Relaxed structures from a DFT study of the reaction Si-O + HF → Si-F + H-O of one molecule with one Si-O bond in amorphous silicon oxycarbide with 9% C and no H (modelled as Si42C10O64)

They can include metastable forms, forms that only their symmetry keeps from distorting, and reference structures, such as a clean host or a free molecule. Many lattices were held, and may come from another functional. Learned potentials proposed many of the starting structures, and made any amorphous part.

A cell of the film with the gas or its products, at a minimum along the reaction's path (10 C, 1 F, 1 H, 64 O and 42 Si atoms), relaxed in r2SCAN+rVV10:
118
Lattice="11.5211 0.0333 0.2848 0.0338 11.5168 0.5109 0.2905 0.5199 11.7174" pbc="T T T"
O 0.235 8.854 0.521
Si 11.048 0.743 0.647
Si 7.906 7.437 0.694
O 4.861 2.673 0.895
C 4.278 5.538 0.912
O 9.712 1.354 1.37
Si 0.396 3.346 1.543
O 1.605 4.473 1.453
O 6.941 4.524 1.53
O 11.347 6.455 1.492
O 2.704 1.269 1.64
O 6.599 7.114 1.608
O 8.776 8.44 1.643
Si 9.964 5.618 1.665
Si 5.866 5.725 1.912
O 10.454 4.115 1.999
Si 0.512 9.309 2.046
Si 3.974 2.161 2.148
Si 2.928 5.138 2.185
C 0.248 11.138 2.224
O 7.396 1.424 2.396
Si 1.474 0.672 2.571
O 1.969 8.861 2.574
Si 8.908 1.054 2.719
O 4.867 1.149 3.046
O 9.251 6.269 2.963
C 0.741 2.332 3.126
O 2.572 6.454 3.107
Si 9.191 7.902 3.146
C 3.56 3.68 3.201
O 5.529 5.624 3.491
Si 6.314 1.628 3.565
O 9.054 10.994 3.636
C 10.745 8.702 3.668
Si 2.451 7.933 3.816
O 6.294 3.186 3.906
Si 10.566 10.507 3.892
O 9.539 1.758 4.038
Si 2.077 3.21 4.144
Si 5.085 4.203 4.159
O 2.168 11.219 4.231
O 8.08 8.082 4.297
O 3.884 8.555 4.304
Si 10.882 2.381 4.672
O 1.387 4.571 4.731
O 6.789 0.844 4.856
O 10.421 3.871 5.145
O 2.544 2.206 5.346
O 11.288 10.847 5.318
Si 11.176 8.021 5.393
C 1.408 8.441 5.382
Si 1.34 10.357 5.361
O 10.997 6.405 5.461
O 3.595 6.478 5.736
O 5.883 7.73 5.696
Si 7.365 8.312 5.708
O 5.037 4.315 5.768
Si 11.486 4.908 5.761
Si 4.317 7.96 5.752
O 11.55 1.727 6.041
O 7.321 9.897 5.961
Si 1.539 1.37 6.309
Si 6.544 11.217 6.43
O 4.946 10.92 6.463
Si 4.159 5.279 6.685
O 10.324 8.617 6.676
C 1.911 11.075 6.932
O 0.251 4.57 7.046
O 8.056 7.589 6.973
Si 1.853 8.068 7.244
O 2.942 4.417 7.258
C 3.664 8.631 7.415
Si 3.691 10.566 7.433
O 4.992 6.051 7.84
Si 9.216 8.304 7.846
O 7.185 11.727 7.814
O 1.821 1.778 7.86
Si 1.56 4.944 7.922
O 1.633 6.574 7.859
O 0.86 8.964 8.233
Si 0.893 10.568 8.437
Si 4.623 7.466 8.574
O 8.674 9.664 8.562
O 3.95 11.575 8.736
F 7.957 5.007 8.848
Si 2.633 0.806 8.922
O 11.028 11.433 8.93
O 9.708 7.293 8.999
O 5.985 8.186 9.078
Si 7.813 10.951 9.081
H 7.112 4.862 9.246
O 1.554 4.204 9.345
Si 10.269 0.803 9.6
O 10.431 2.431 9.564
O 1.74 11.015 9.772
O 3.848 6.96 9.909
O 6.5 10.568 9.983
O 8.745 11.929 9.96
O 10.712 5.064 10.084
O 2.826 1.798 10.162
Si 10.252 6.602 10.349
Si 6.214 9.053 10.44
Si 2.175 3.273 10.522
Si 10.505 3.585 10.732
O 11.602 7.47 10.708
O 3.556 4.119 10.866
O 6.439 4.742 10.904
O 7.633 8.65 11.086
O 8.972 3.708 11.409
O 4.942 8.742 11.42
Si 3.962 7.407 11.472
C 0.565 2.963 11.584
O 10.908 11.921 11.569
Si 4.935 4.494 11.651
Si 7.931 4.913 11.762
O 2.42 7.697 11.849
Si 0.82 7.844 11.788
C 9.119 6.434 11.855

A cell of the film after the reaction (10 C, 1 F, 1 H, 64 O and 42 Si atoms), relaxed in r2SCAN+rVV10:
118
Lattice="11.5211 0.0333 0.2848 0.0338 11.5168 0.5109 0.2905 0.5199 11.7174" pbc="T T T"
O 0.239 8.902 0.521
Si 10.979 0.733 0.656
Si 8.009 7.459 0.68
O 4.765 2.646 0.806
C 4.242 5.49 0.816
O 6.867 4.484 1.02
O 9.649 1.319 1.385
O 6.669 7.022 1.486
O 2.663 1.247 1.62
Si 0.399 3.342 1.552
O 1.557 4.507 1.565
O 11.523 6.54 1.583
Si 5.881 5.639 1.674
Si 10.136 5.71 1.725
O 8.741 8.496 1.705
O 10.493 4.165 2.018
Si 3.942 2.141 2.098
Si 0.499 9.326 2.061
Si 2.941 5.143 2.173
C 0.212 11.147 2.236
O 7.359 1.329 2.379
Si 1.453 0.661 2.569
O 1.961 8.876 2.582
Si 8.873 1.02 2.744
O 4.828 1.124 2.999
O 9.338 6.311 2.994
C 0.733 2.315 3.123
O 2.659 6.477 3.094
C 3.571 3.668 3.168
Si 9.195 7.933 3.184
O 5.65 5.509 3.276
Si 6.277 1.566 3.532
C 10.754 8.72 3.687
O 9.042 10.973 3.703
Si 2.485 7.947 3.806
O 6.311 3.128 3.853
Si 10.566 10.514 3.925
O 9.519 1.759 4.04
Si 2.085 3.206 4.117
Si 5.128 4.184 4.063
O 2.164 11.206 4.218
O 8.097 8.055 4.35
O 3.915 8.583 4.302
Si 10.876 2.371 4.665
O 1.4 4.578 4.687
O 6.757 0.801 4.834
O 10.426 3.87 5.121
O 2.545 2.206 5.328
O 11.302 10.847 5.345
O 11.008 6.404 5.446
Si 11.201 8.017 5.386
C 1.434 8.428 5.376
Si 1.356 10.344 5.36
O 5.089 4.387 5.669
Si 11.5 4.906 5.719
O 3.608 6.501 5.72
O 5.905 7.703 5.727
Si 4.34 7.978 5.745
Si 7.39 8.284 5.763
O 11.554 1.725 6.037
O 7.332 9.869 6.006
Si 1.548 1.36 6.292
Si 6.546 11.196 6.434
O 4.95 10.895 6.462
Si 4.186 5.285 6.63
O 10.351 8.613 6.67
C 1.929 11.064 6.924
O 0.27 4.551 6.997
O 8.098 7.572 7.031
O 2.981 4.404 7.205
Si 1.874 8.038 7.235
C 3.679 8.624 7.409
Si 3.699 10.554 7.436
O 1.847 1.752 7.843
O 4.999 6.031 7.832
O 1.656 6.536 7.845
O 7.189 11.734 7.804
Si 1.583 4.897 7.874
Si 9.274 8.317 7.869
O 0.88 8.943 8.215
Si 0.911 10.548 8.423
Si 4.648 7.472 8.551
O 8.72 9.687 8.55
O 3.97 11.558 8.74
Si 2.647 0.785 8.916
O 11.049 11.415 8.918
O 9.828 7.35 9.038
O 6.025 8.17 9.049
Si 7.844 10.968 9.064
O 1.528 4.072 9.245
O 8.733 0.46 9.404
O 10.511 2.436 9.504
H 5.515 4.861 9.49
Si 10.295 0.813 9.569
O 1.754 10.99 9.76
O 3.852 6.982 9.88
O 10.792 5.097 10.046
O 6.557 10.546 9.978
O 2.798 1.775 10.166
O 5.513 4.241 10.231
F 7.642 5.57 10.181
Si 10.439 6.659 10.366
O 0.299 7.423 10.435
Si 6.311 9.018 10.414
Si 1.996 3.172 10.517
Si 10.594 3.591 10.675
O 7.749 8.629 11.039
O 3.058 4.138 11.206
O 9.107 3.742 11.366
Si 4.016 7.42 11.443
O 5.058 8.7 11.409
Si 4.606 4.394 11.543
C 0.482 2.932 11.585
Si 8.287 5.117 11.577
O 10.883 11.924 11.556
Si 0.937 7.908 11.825
C 9.398 6.555 11.927
O 2.533 7.856 11.875

A cell of the film with the gas or its products, at a minimum along the reaction's path (10 C, 1 F, 1 H, 64 O and 42 Si atoms), relaxed in r2SCAN+rVV10:
118
Lattice="11.4653 -0.0098 0.0348 -0.0104 11.7536 -0.1837 0.0364 -0.1831 11.8966" pbc="T T T"
Si 0.882 6.275 -0.015
O 1.078 7.886 -0.009
Si 11.274 8.89 -0.046
Si 8.144 8.604 0.179
O 3.365 0.616 0.34
Si 5.325 9.477 0.309
Si 2.566 3.971 0.387
O 0.216 10.337 0.475
O 9.273 5.432 0.581
Si 5.59 3.952 0.652
O 1.141 3.352 0.876
Si 8.73 3.965 1.008
C 9.808 8.269 1.012
O 3.931 9.241 1.154
C 6.93 9.51 1.268
C 3.912 3.941 1.649
Si 10 6.48 1.591
C 7.896 1.16 1.729
C 0.287 5.898 1.721
C 7.043 4.084 1.837
Si 3.151 0.215 1.909
O 4.135 6.793 1.993
Si 0.381 10.892 1.971
O 11.181 0.596 2.076
Si 0.18 3.974 2.053
Si 7.508 11.178 2.068
C 9.955 3.25 2.177
O 1.964 10.986 2.206
O 9.093 10.815 2.265
O 4.563 11.423 2.257
Si 9.809 1.381 2.429
O 6.806 6.867 2.538
Si 3.768 8.303 2.472
Si 9.648 9.318 2.586
O 2.856 1.566 2.699
Si 6.982 2.477 2.795
Si 3.909 5.412 2.808
Si 6.881 8.462 2.788
O 2.168 8.127 2.915
O 11.159 9.785 3.048
Si 3.925 2.698 3.085
O 9.366 6.217 3.08
O 5.447 2.13 3.239
Si 6.75 5.377 3.184
Si 1.245 6.738 3.175
O 0.852 3.565 3.495
O 8.4 8.718 3.476
O 6.738 11.303 3.533
O 5.234 5.026 3.649
C 5.256 8.969 3.595
Si 5.183 10.801 3.614
Si 9.454 3.152 4.001
C 2.499 5.69 4.027
O 9.916 1.571 4.102
O 7.83 2.91 4.131
O 0.053 6.802 4.322
O 3.276 3.174 4.525
Si 10.094 6.028 4.532
Si 1.902 4.063 4.623
O 7.441 5.438 4.656
O 4.186 11.237 4.822
O 10.047 4.405 4.854
O 4.596 7 5.158
Si 5.503 8.294 5.295
Si 3.093 6.617 5.508
O 9.346 6.753 5.756
O 6.956 7.783 5.777
Si 7.767 6.392 5.917
O 2.158 7.914 5.927
O 1.159 4.103 6.082
F 8.485 10.643 6.142
Si 4.149 10.662 6.342
O 4.974 9.276 6.445
O 3.407 5.788 6.881
O 2.68 10.311 6.935
H 8.872 10.412 6.973
O 5.024 -0.027 7.327
O 7.53 5.599 7.29
Si 1.994 8.866 7.262
Si 0.92 4.46 7.653
O 0.47 9.186 7.734
O 1.273 6.008 8.08
O 10.858 4.54 8.246
Si 2.842 6.381 8.288
O 2.837 8.005 8.412
O 1.934 3.5 8.499
O 10.325 7.297 8.573
O 9.461 10.034 8.613
Si 5.808 0.061 8.707
O 6.643 1.438 8.739
Si 10.678 8.869 8.766
O 6.876 10.63 8.837
O 4.6 3.085 8.9
Si 7.487 5.349 8.883
O 7.036 3.875 9.312
Si 10.453 5.803 9.26
Si 3.251 3.787 9.412
O 3.475 5.428 9.426
O 6.397 6.401 9.465
Si 6.023 2.674 9.588
O 8.912 5.511 9.612
Si 8.256 10.533 9.698
O 4.575 0.218 9.774
O 11.072 9.017 10.304
O 11.386 5.776 10.627
O 8.287 9.277 10.704
O 8.324 0.17 10.796
O 3.046 3.115 10.878
Si 6.11 6.601 11.044
O 5.266 7.991 11.2
Si 4.783 0.476 11.362
C 5.932 2.066 11.428
O 5.465 10.777 11.549
O 8.652 2.769 11.606
O 5.572 5.156 11.623
O 7.522 6.979 11.747
Si 7.747 1.403 11.782
O 2.332 5.336 11.806

A cell of the film with the gas or its products, at a minimum along the reaction's path (10 C, 1 F, 1 H, 64 O and 42 Si atoms), relaxed in r2SCAN+rVV10:
118
Lattice="11.4653 -0.0098 0.0348 -0.0104 11.7536 -0.1837 0.0364 -0.1831 11.8966" pbc="T T T"
O 2.281 5.506 -0.074
Si 0.872 6.271 0.008
Si 11.267 8.871 -0.027
O 1.079 7.879 0.056
Si 8.137 8.596 0.192
O 3.361 0.618 0.35
Si 5.316 9.466 0.324
Si 2.555 3.959 0.402
O 0.185 10.34 0.464
O 9.267 5.418 0.604
Si 5.58 3.94 0.667
O 1.131 3.337 0.897
Si 8.717 3.954 1.026
C 9.797 8.259 1.036
O 3.923 9.228 1.171
C 6.919 9.498 1.285
Si 9.99 6.472 1.613
C 7.882 1.147 1.738
C 3.902 3.928 1.665
C 0.276 5.882 1.744
Si 3.144 0.207 1.914
C 7.034 4.072 1.857
O 4.127 6.78 2.01
Si 0.372 10.881 1.962
O 11.174 0.591 2.087
Si 0.174 3.962 2.073
Si 7.495 11.161 2.077
C 9.945 3.229 2.197
O 1.955 10.973 2.189
O 9.085 10.813 2.272
O 4.553 11.413 2.269
Si 9.786 1.361 2.408
Si 3.759 8.29 2.487
O 6.799 6.855 2.56
Si 9.642 9.317 2.611
O 2.844 1.55 2.715
Si 6.967 2.463 2.805
Si 3.899 5.398 2.824
Si 6.873 8.451 2.804
O 2.161 8.113 2.937
O 11.165 9.773 3.039
Si 3.912 2.685 3.101
O 9.356 6.199 3.102
Si 6.738 5.366 3.203
Si 1.238 6.725 3.195
O 5.435 2.116 3.254
O 0.838 3.552 3.519
O 8.388 8.715 3.493
O 6.727 11.293 3.546
C 5.246 8.957 3.61
Si 5.17 10.789 3.626
O 5.224 5.011 3.665
Si 9.439 3.144 4.008
C 2.493 5.677 4.046
O 9.897 1.542 4.111
O 7.822 2.878 4.147
O 0.047 6.782 4.344
O 3.264 3.159 4.542
Si 1.894 4.053 4.645
Si 10.087 6.012 4.552
O 7.43 5.417 4.676
O 4.181 11.229 4.838
O 10.035 4.383 4.87
H 9.686 0.195 5.036
O 4.597 6.981 5.182
F 9.565 11.074 5.22
Si 5.496 8.28 5.307
Si 3.089 6.604 5.529
O 9.338 6.729 5.776
O 6.956 7.776 5.779
Si 7.758 6.38 5.933
O 2.162 7.905 5.945
O 1.148 4.096 6.103
Si 4.15 10.653 6.359
O 4.981 9.269 6.457
O 3.399 5.77 6.898
O 2.685 10.301 6.955
O 5.033 -0.036 7.338
O 7.513 5.593 7.308
Si 1.994 8.857 7.283
Si 0.913 4.459 7.675
O 0.48 9.172 7.76
O 1.271 6.005 8.102
O 10.852 4.542 8.267
Si 2.842 6.372 8.306
O 2.849 7.994 8.426
O 1.926 3.495 8.518
O 10.306 7.294 8.561
Si 5.813 0.049 8.723
O 6.639 1.433 8.75
O 9.497 10.045 8.68
Si 10.67 8.87 8.775
O 6.883 10.624 8.843
O 4.592 3.076 8.915
Si 7.481 5.344 8.901
O 7.031 3.868 9.328
Si 10.445 5.816 9.27
Si 3.244 3.779 9.429
O 3.473 5.419 9.446
O 6.387 6.392 9.484
Si 6.017 2.667 9.6
O 8.906 5.509 9.629
Si 8.274 10.522 9.696
O 4.575 0.208 9.785
O 11.093 8.935 10.316
O 11.376 5.794 10.644
O 8.263 9.276 10.727
O 8.315 0.163 10.808
O 3.038 3.105 10.894
Si 6.103 6.593 11.063
O 5.256 7.98 11.218
Si 4.779 0.467 11.372
C 5.925 2.058 11.44
O 8.646 2.758 11.625
O 5.565 5.146 11.642
O 5.453 10.768 11.567
Si 7.738 1.391 11.785
O 7.514 6.968 11.768

A cell of the film after the reaction (10 C, 1 F, 1 H, 64 O and 42 Si atoms), relaxed in r2SCAN+rVV10:
118
Lattice="11.4653 -0.0098 0.0348 -0.0104 11.7536 -0.1837 0.0364 -0.1831 11.8966" pbc="T T T"
Si 7.547 1.747 0.045
Si 0.873 6.234 -0.046
Si 8.105 8.705 0.081
Si 5.261 9.531 0.26
O 0.175 10.332 0.255
O 3.293 0.756 0.369
Si 2.563 3.987 0.382
O 9.218 5.516 0.589
Si 5.557 4.024 0.675
O 1.123 3.398 0.863
C 9.761 8.329 0.905
Si 8.692 4.054 1.039
O 3.892 9.257 1.127
C 6.88 9.59 1.2
Si 9.988 6.564 1.562
C 3.897 3.955 1.659
C 0.283 5.963 1.704
C 7.833 1.27 1.829
Si 0.312 10.926 1.75
Si 3.093 0.279 1.909
O 11.084 0.625 1.888
C 7.014 4.147 1.88
Si 0.168 4.036 2.034
O 4.114 6.81 1.964
Si 7.449 11.255 2.049
O 1.877 11.042 2.058
C 9.94 3.32 2.164
O 9.037 10.884 2.186
O 4.497 11.446 2.247
Si 9.773 1.447 2.38
Si 3.755 8.321 2.443
O 6.798 6.926 2.484
Si 9.608 9.382 2.457
Si 6.856 8.523 2.717
O 2.833 1.587 2.774
Si 3.895 5.431 2.785
Si 6.968 2.567 2.886
O 2.16 8.169 2.889
O 11.127 9.843 2.875
Si 3.917 2.723 3.113
O 9.388 6.322 3.069
Si 6.733 5.461 3.186
Si 1.258 6.78 3.166
O 5.439 2.178 3.308
O 8.38 8.794 3.387
O 0.859 3.611 3.462
O 6.689 11.309 3.528
O 5.22 5.094 3.646
C 5.229 8.983 3.564
Si 5.129 10.815 3.594
Si 9.479 3.204 3.993
C 2.514 5.712 4.005
O 9.947 1.615 4.053
O 7.858 2.985 4.197
O 0.087 6.853 4.321
O 3.285 3.217 4.545
Si 10.124 6.089 4.512
Si 1.901 4.081 4.609
O 7.443 5.537 4.643
O 10.08 4.465 4.823
O 4.149 11.258 4.814
O 4.719 6.996 5.243
Si 5.557 8.338 5.271
Si 3.206 6.555 5.481
O 9.391 6.796 5.744
O 7.043 7.896 5.721
Si 7.809 6.484 5.906
O 2.297 7.858 5.888
O 1.148 4.016 6.053
Si 4.168 10.691 6.335
O 5.098 9.374 6.404
O 3.475 5.632 6.8
O 2.759 10.228 6.98
O 4.95 0.067 7.332
O 7.561 5.683 7.276
Si 2.167 8.737 7.263
H 9.441 9.881 7.422
Si 0.976 4.284 7.646
O 9.476 8.965 7.716
O 0.663 8.937 7.757
O 1.376 5.811 8.064
Si 2.937 6.209 8.226
O 10.946 4.23 8.316
O 2.009 3.311 8.443
O 3.024 7.828 8.356
O 10.617 6.862 8.536
Si 10.767 8.445 8.529
Si 5.668 0.128 8.748
O 6.647 1.41 8.826
O 4.609 2.97 8.888
Si 7.494 5.362 8.855
F 9.199 11.215 8.897
O 6.644 10.646 8.952
O 6.988 3.893 9.232
Si 10.504 5.468 9.319
Si 3.268 3.664 9.397
O 3.547 5.289 9.394
O 6.407 6.413 9.441
Si 6.032 2.689 9.616
O 8.924 5.378 9.605
O 4.435 0.355 9.793
Si 7.996 10.796 9.844
O 10.827 8.928 10.081
O 8.266 9.412 10.616
O 11.397 5.45 10.696
O 3.026 3.087 10.891
Si 6.087 6.655 11.007
O 7.973 0.244 11.096
O 5.229 8.042 11.148
Si 4.691 0.578 11.378
C 5.849 2.176 11.48
O 5.321 10.845 11.529
O 8.556 2.859 11.646
O 5.571 5.226 11.641
O 0.983 7.659 11.64
Si 11.205 8.706 11.629
O 7.506 7.071 11.665
O 2.366 5.364 11.814

A cell of the film with the gas or its products, at a minimum along the reaction's path (10 C, 1 F, 1 H, 64 O and 42 Si atoms), relaxed in r2SCAN+rVV10:
118
Lattice="11.5211 0.0333 0.2848 0.0338 11.5168 0.5109 0.2905 0.5199 11.7174" pbc="T T T"
O 0.245 8.831 0.496
Si 11.059 0.721 0.622
Si 7.913 7.413 0.67
O 4.874 2.649 0.865
C 4.291 5.519 0.883
O 9.722 1.332 1.341
O 1.612 4.454 1.431
Si 0.408 3.323 1.518
O 6.941 4.502 1.499
O 11.353 6.427 1.452
O 2.716 1.245 1.613
Si 9.972 5.59 1.638
O 6.612 7.093 1.59
O 8.792 8.413 1.615
Si 5.871 5.707 1.887
O 10.461 4.088 1.972
Si 0.525 9.286 2.02
Si 3.988 2.137 2.12
Si 2.94 5.114 2.157
C 0.26 11.116 2.199
O 7.409 1.4 2.369
Si 1.488 0.648 2.544
O 1.981 8.836 2.547
Si 8.92 1.031 2.693
O 9.264 6.244 2.937
O 4.88 1.126 3.018
C 0.754 2.309 3.099
O 2.581 6.43 3.079
Si 9.206 7.878 3.119
C 3.574 3.657 3.171
Si 6.327 1.607 3.538
O 5.538 5.604 3.466
C 10.758 8.678 3.644
O 9.067 10.97 3.609
Si 2.461 7.907 3.791
O 6.308 3.167 3.868
Si 10.579 10.483 3.867
O 9.554 1.734 4.011
Si 2.092 3.188 4.115
Si 5.097 4.18 4.133
O 2.179 11.194 4.203
O 8.097 8.058 4.271
O 3.894 8.521 4.28
Si 10.898 2.356 4.647
O 1.402 4.548 4.7
O 6.805 0.826 4.831
O 10.436 3.846 5.123
O 2.56 2.185 5.316
Si 1.354 10.334 5.337
O 11.3 10.821 5.295
O 11.008 6.379 5.435
Si 11.188 7.996 5.372
C 1.42 8.417 5.358
O 5.057 4.286 5.739
Si 11.504 4.885 5.733
O 3.617 6.44 5.72
O 5.897 7.714 5.659
Si 4.329 7.924 5.727
Si 7.376 8.295 5.677
O 7.342 9.879 5.932
O 11.568 1.703 6.015
Si 1.559 1.349 6.282
O 4.964 10.896 6.432
Si 6.561 11.198 6.404
Si 4.195 5.243 6.679
O 10.337 8.584 6.662
O 8.061 7.567 6.946
C 1.929 11.054 6.904
O 0.271 4.548 7.019
O 2.964 4.397 7.246
Si 1.869 8.046 7.22
C 3.677 8.61 7.385
Si 3.709 10.544 7.403
O 1.845 1.759 7.832
O 5.027 6.054 7.806
O 1.64 6.555 7.837
Si 9.219 8.281 7.824
O 7.205 11.699 7.788
Si 1.58 4.923 7.897
O 0.877 8.945 8.209
Si 0.916 10.551 8.412
Si 4.641 7.454 8.544
O 8.689 9.639 8.549
F 5.718 3.336 8.638
O 3.971 11.549 8.707
Si 2.663 0.791 8.894
O 11.049 11.412 8.902
O 9.67 7.235 8.974
O 5.995 8.188 9.051
Si 7.827 10.934 9.061
H 6.182 3.873 9.264
O 1.554 4.186 9.322
O 10.448 2.41 9.534
Si 10.289 0.78 9.572
O 1.762 11.001 9.745
O 3.867 6.941 9.878
O 8.766 11.91 9.934
O 10.701 5.04 10.043
O 6.52 10.558 9.974
O 2.837 1.779 10.14
Si 10.258 6.581 10.329
Si 6.222 9.043 10.419
Si 2.187 3.253 10.494
Si 10.524 3.56 10.706
O 11.601 7.458 10.674
O 3.548 4.11 10.862
O 6.454 4.7 10.861
O 7.639 8.623 11.063
O 8.972 3.686 11.353
Si 3.973 7.387 11.441
O 4.949 8.725 11.397
O 10.925 11.901 11.541
C 0.575 2.943 11.558
Si 4.941 4.471 11.625
Si 7.93 4.883 11.736
C 9.123 6.406 11.83
O 2.426 7.671 11.811
Si 0.827 7.823 11.756

A cell of the film after the reaction (10 C, 1 F, 1 H, 64 O and 42 Si atoms), relaxed in r2SCAN+rVV10:
118
Lattice="11.5211 0.0333 0.2848 0.0338 11.5168 0.5109 0.2905 0.5199 11.7174" pbc="T T T"
O 0.221 8.85 0.498
Si 10.96 0.686 0.634
Si 7.99 7.418 0.655
O 4.736 2.592 0.797
C 4.224 5.448 0.804
O 6.847 4.426 1.006
O 9.629 1.27 1.362
Si 0.379 3.295 1.529
O 1.554 4.448 1.523
O 6.65 6.976 1.463
O 2.644 1.199 1.606
O 11.505 6.488 1.563
Si 5.876 5.589 1.659
Si 10.111 5.664 1.697
O 8.718 8.452 1.687
O 10.479 4.122 1.997
Si 0.478 9.277 2.038
Si 3.918 2.087 2.101
Si 2.916 5.099 2.163
C 0.191 11.099 2.212
O 7.336 1.279 2.36
Si 1.428 0.612 2.55
O 1.94 8.83 2.56
Si 8.852 0.972 2.72
O 4.809 1.073 2.993
O 9.318 6.263 2.97
C 0.711 2.27 3.102
O 2.63 6.433 3.073
C 3.55 3.622 3.156
Si 9.175 7.885 3.162
O 5.627 5.466 3.259
Si 6.262 1.521 3.519
C 10.735 8.673 3.662
O 9.021 10.926 3.68
O 6.291 3.084 3.829
Si 2.46 7.905 3.788
Si 10.544 10.466 3.901
O 9.496 1.714 4.016
Si 5.11 4.141 4.049
Si 2.059 3.16 4.101
O 2.142 11.161 4.199
O 8.084 8.008 4.333
O 3.89 8.54 4.281
Si 10.852 2.326 4.643
O 1.374 4.535 4.659
O 6.742 0.762 4.822
O 10.401 3.825 5.099
O 2.518 2.161 5.313
Si 1.332 10.297 5.339
O 11.28 10.803 5.32
O 10.982 6.36 5.426
Si 11.175 7.973 5.364
C 1.409 8.382 5.355
O 5.075 4.34 5.654
Si 11.475 4.862 5.696
O 3.585 6.45 5.685
O 5.884 7.663 5.69
Si 4.318 7.928 5.723
Si 7.368 8.24 5.742
O 11.527 1.679 6.016
O 7.31 9.826 5.986
Si 1.52 1.312 6.273
O 4.928 10.855 6.442
Si 6.524 11.151 6.417
Si 4.171 5.245 6.611
O 10.319 8.575 6.639
C 1.904 11.017 6.903
O 0.252 4.503 6.97
O 8.07 7.527 7.013
O 2.966 4.363 7.186
Si 1.853 7.991 7.213
C 3.657 8.576 7.386
Si 3.676 10.504 7.413
O 1.82 1.701 7.825
Si 1.564 4.852 7.849
O 4.992 6.009 7.782
O 1.633 6.49 7.822
Si 9.251 8.275 7.846
O 7.166 11.693 7.787
O 0.853 8.895 8.19
Si 0.884 10.499 8.401
Si 4.635 7.421 8.53
O 8.697 9.645 8.529
O 3.944 11.507 8.72
Si 2.62 0.729 8.893
O 11.025 11.372 8.896
O 9.831 7.319 9.007
O 6.001 8.14 9.025
Si 7.82 10.923 9.045
O 1.498 4.019 9.215
Si 10.272 0.769 9.549
O 10.482 2.393 9.49
H 6.993 5.071 9.605
O 1.727 10.937 9.739
O 3.834 6.935 9.857
O 8.742 11.934 9.895
O 10.772 5.051 10.025
O 6.53 10.507 9.957
O 2.775 1.722 10.143
O 7.616 5.598 10.12
F 5.437 4.281 10.265
Si 10.412 6.614 10.34
O 0.282 7.368 10.413
Si 6.292 8.977 10.395
Si 1.968 3.119 10.483
Si 10.564 3.551 10.661
O 7.732 8.613 11.027
O 3.061 4.088 11.133
O 9.088 3.701 11.367
Si 3.997 7.376 11.415
O 5.039 8.652 11.392
Si 8.251 5.086 11.527
O 10.864 11.878 11.533
C 0.466 2.886 11.564
Si 4.557 4.36 11.588
Si 0.917 7.855 11.801
C 9.375 6.515 11.902
O 2.514 7.802 11.857

A cell of the film after the reaction (10 C, 1 F, 1 H, 64 O and 42 Si atoms), relaxed in r2SCAN+rVV10:
118
Lattice="11.5211 0.0333 0.2848 0.0338 11.5168 0.5109 0.2905 0.5199 11.7174" pbc="T T T"
O 0.245 8.862 0.462
Si 11.239 0.776 0.642
Si 7.926 7.415 0.642
O 4.861 2.691 0.831
C 4.3 5.554 0.876
O 9.741 1.203 1.145
O 1.653 4.489 1.427
Si 0.465 3.358 1.522
O 6.955 4.523 1.536
O 11.372 6.467 1.452
O 2.742 1.233 1.615
Si 9.998 5.599 1.618
O 6.63 7.112 1.585
O 8.809 8.409 1.591
Si 5.883 5.73 1.888
O 10.509 4.104 1.964
Si 0.524 9.279 2.027
Si 4.007 2.154 2.091
Si 2.979 5.129 2.163
C 0.297 11.118 2.226
O 7.456 1.472 2.265
Si 8.953 1.02 2.541
O 1.984 8.817 2.519
Si 1.526 0.647 2.568
O 4.934 1.138 2.938
O 9.292 6.234 2.923
C 0.795 2.319 3.087
O 2.59 6.429 3.083
Si 9.21 7.865 3.091
C 3.6 3.654 3.179
Si 6.38 1.618 3.454
O 5.544 5.606 3.465
O 9.062 10.974 3.526
C 10.753 8.682 3.623
O 9.611 1.747 3.837
Si 2.463 7.906 3.78
Si 10.564 10.49 3.844
O 6.339 3.153 3.893
Si 2.113 3.186 4.123
Si 5.129 4.176 4.136
O 8.103 8.007 4.243
O 2.185 11.184 4.229
O 3.901 8.511 4.257
Si 10.901 2.358 4.585
O 6.831 0.736 4.692
O 1.408 4.548 4.687
O 10.435 3.841 5.075
O 2.519 2.171 5.338
C 1.411 8.408 5.333
Si 1.314 10.319 5.328
O 11.267 10.813 5.279
O 11.003 6.368 5.415
Si 11.179 7.984 5.355
O 5.883 7.56 5.608
Si 7.337 8.209 5.628
O 5.076 4.307 5.743
Si 11.501 4.873 5.706
O 3.57 6.433 5.707
Si 4.332 7.897 5.697
O 7.173 9.79 5.8
O 11.508 1.682 5.971
O 4.765 10.906 6.153
Si 6.379 11.116 6.204
Si 1.484 1.327 6.269
O 10.325 8.569 6.641
Si 4.182 5.258 6.664
O 8.05 7.54 6.913
C 1.848 11.034 6.894
O 0.271 4.521 6.99
O 2.983 4.364 7.237
Si 1.886 8.017 7.184
C 3.686 8.619 7.338
Si 3.653 10.568 7.298
O 6.814 11.534 7.668
O 1.735 1.721 7.83
O 4.998 6.069 7.804
O 1.663 6.521 7.794
Si 9.192 8.278 7.797
Si 1.585 4.894 7.866
O 0.902 8.879 8.2
O 8.607 9.652 8.437
Si 0.914 10.48 8.425
Si 4.644 7.493 8.528
O 3.974 11.633 8.546
O 8.68 0.687 8.694
Si 2.66 0.782 8.831
Si 7.735 10.986 8.859
O 9.668 7.251 8.966
O 5.978 8.283 9.005
O 11.027 11.215 9.062
O 1.542 4.177 9.299
Si 10.057 0.598 9.586
O 1.895 10.898 9.682
O 10.344 2.212 9.812
O 3.89 6.988 9.874
O 10.643 4.967 10.035
O 6.625 10.619 10.02
O 2.857 1.786 10.07
Si 10.249 6.538 10.305
Si 6.258 9.097 10.394
Si 2.218 3.265 10.463
O 11.615 7.399 10.659
Si 10.477 3.507 10.787
O 3.588 4.131 10.791
O 6.474 4.772 10.887
O 7.644 8.564 11.013
F 9.416 11.176 11.245
Si 3.999 7.44 11.435
O 4.98 8.776 11.379
O 8.958 3.691 11.463
O 11.607 11.932 11.47
C 0.64 2.99 11.584
Si 4.966 4.518 11.586
H 11.816 10.981 11.613
Si 0.84 7.824 11.724
Si 7.92 4.906 11.761
C 9.141 6.405 11.826
O 2.441 7.729 11.786
